Relaxed structures from a DFT study of the gas-phase silylation SiCl(CH3)3 + Si2H6 → CH3Si(CH3)2SiH3 + SiH3Cl

They can include metastable forms and fragments. Learned potentials proposed many of the starting structures.

A free molecule (3 C, 12 H and 2 Si atoms, singlet), relaxed in ωB97X-D3(BJ):
17
pbc="F F F"
C -1.752 -0.618 -0.51
H -1.695 -1.098 -1.5
H -2.432 0.244 -0.591
H -2.203 -1.34 0.191
Si -0.054 -0.091 0.09
C -0.201 0.725 1.773
H -0.629 0.023 2.508
H -0.855 1.611 1.731
H 0.783 1.049 2.148
C 1.071 -1.589 0.208
H 2.077 -1.306 0.556
H 1.178 -2.086 -0.769
H 0.661 -2.325 0.92
Si 0.855 1.434 -1.425
H -0.005 2.647 -1.553
H 2.209 1.886 -0.993
H 0.992 0.834 -2.783
